Relaxed point defects in V3Zn3N (Fd-3m)

Each is one defect in a periodic cell, named by the atoms that it adds and removes. Nearby atoms may have rearranged, and its site needn't be the most stable one. Unless it was free, the lattice is the bulk crystal's, which may come from another functional.

One N vacancy (N15V48Zn48), relaxed in r2SCAN:
111
Lattice="0 11.0075 0 -11.0075 0 0 0 0 11.0075" pbc="T T T"
N -5.504 0 0
Zn 0 0 0
Zn -8.256 2.751 0.001
N -2.759 2.759 0
Zn -5.504 5.504 0
N 0 5.504 0
N -8.249 8.249 0
Zn -8.697 0.437 0.437
Zn -10.571 2.311 0.437
Zn -3.193 5.943 0.435
Zn -5.065 7.814 0.435
V -1.374 4.127 0.574
V -6.88 9.633 0.574
V -6.075 1.378 1.378
V -2.192 1.382 1.382
V -4.133 3.325 1.386
V -9.629 4.933 1.378
V -7.682 6.874 1.386
V -0.574 6.88 1.374
V -9.626 8.816 1.382
V -4.127 10.434 1.374
V -6.89 4.118 2.164
V -1.382 9.626 2.192
Zn -10.571 0.437 2.311
Zn -8.699 2.309 2.309
Zn -5.063 5.944 2.334
Zn -3.194 7.813 2.308
Zn -2.74 5.504 2.74
Zn -5.504 8.267 2.74
Zn -8.256 0.001 2.751
N -2.759 0 2.759
Zn -11.006 2.751 2.751
N -5.51 2.764 2.764
N -8.243 5.497 2.764
N 0 8.249 2.759
Zn -2.308 3.194 3.194
Zn -0.435 5.065 3.193
Zn -7.813 8.7 3.194
Zn -5.943 10.572 3.193
V -4.133 1.386 3.325
V -9.621 6.874 3.325
V -1.374 0.574 4.127
V -6.89 2.164 4.118
V -8.843 4.118 4.118
V -1.386 7.682 4.133
V -10.434 9.633 4.127
V -3.325 9.621 4.133
V -4.974 4.156 4.156
V -6.852 6.033 4.156
V -9.629 1.378 4.933
V -4.156 6.852 4.974
Zn -0.435 3.193 5.065
Zn -2.334 5.063 5.063
Zn -5.944 8.673 5.063
Zn -7.814 10.572 5.065
Zn -5.504 0 5.504
N 0 0 5.504
Zn -2.74 2.74 5.504
N -8.243 2.764 5.497
Zn 0 5.504 5.504
N -2.764 8.243 5.51
Zn -8.267 8.267 5.504
Zn -3.193 0.435 5.943
Zn -5.063 2.334 5.944
Zn -8.673 5.944 5.944
Zn -10.572 7.814 5.943
V -6.852 4.156 6.033
V -1.378 9.629 6.075
V -7.682 1.386 6.874
V -0.574 1.374 6.88
V -9.621 3.325 6.874
V -4.156 4.974 6.852
V -6.033 6.852 6.852
V -2.164 6.89 6.89
V -4.118 8.843 6.89
V -9.633 10.434 6.88
V -1.386 4.133 7.682
V -6.874 9.621 7.682
Zn -5.065 0.435 7.814
Zn -3.194 2.308 7.813
Zn -10.572 5.943 7.814
Zn -8.7 7.813 7.813
N -8.249 0 8.249
N 0 2.759 8.249
N -2.764 5.51 8.243
N -5.497 8.243 8.243
Zn -5.504 2.74 8.267
Zn -8.267 5.504 8.267
Zn -0.001 8.256 8.256
Zn -2.751 11.006 8.256
Zn -7.813 3.194 8.7
Zn -5.944 5.063 8.673
Zn -2.309 8.699 8.699
Zn -0.437 10.571 8.697
V -9.626 1.382 8.816
V -4.118 6.89 8.843
V -6.88 0.574 9.633
V -1.382 2.192 9.626
V -10.434 4.127 9.633
V -3.325 4.133 9.621
V -1.378 6.075 9.629
V -6.874 7.682 9.621
V -8.816 9.626 9.626
V -4.933 9.629 9.629
V -4.127 1.374 10.434
V -9.633 6.88 10.434
Zn -5.943 3.193 10.572
Zn -7.814 5.065 10.572
Zn -0.437 8.697 10.571
Zn -2.311 10.571 10.571
Zn -2.751 8.256 11.006
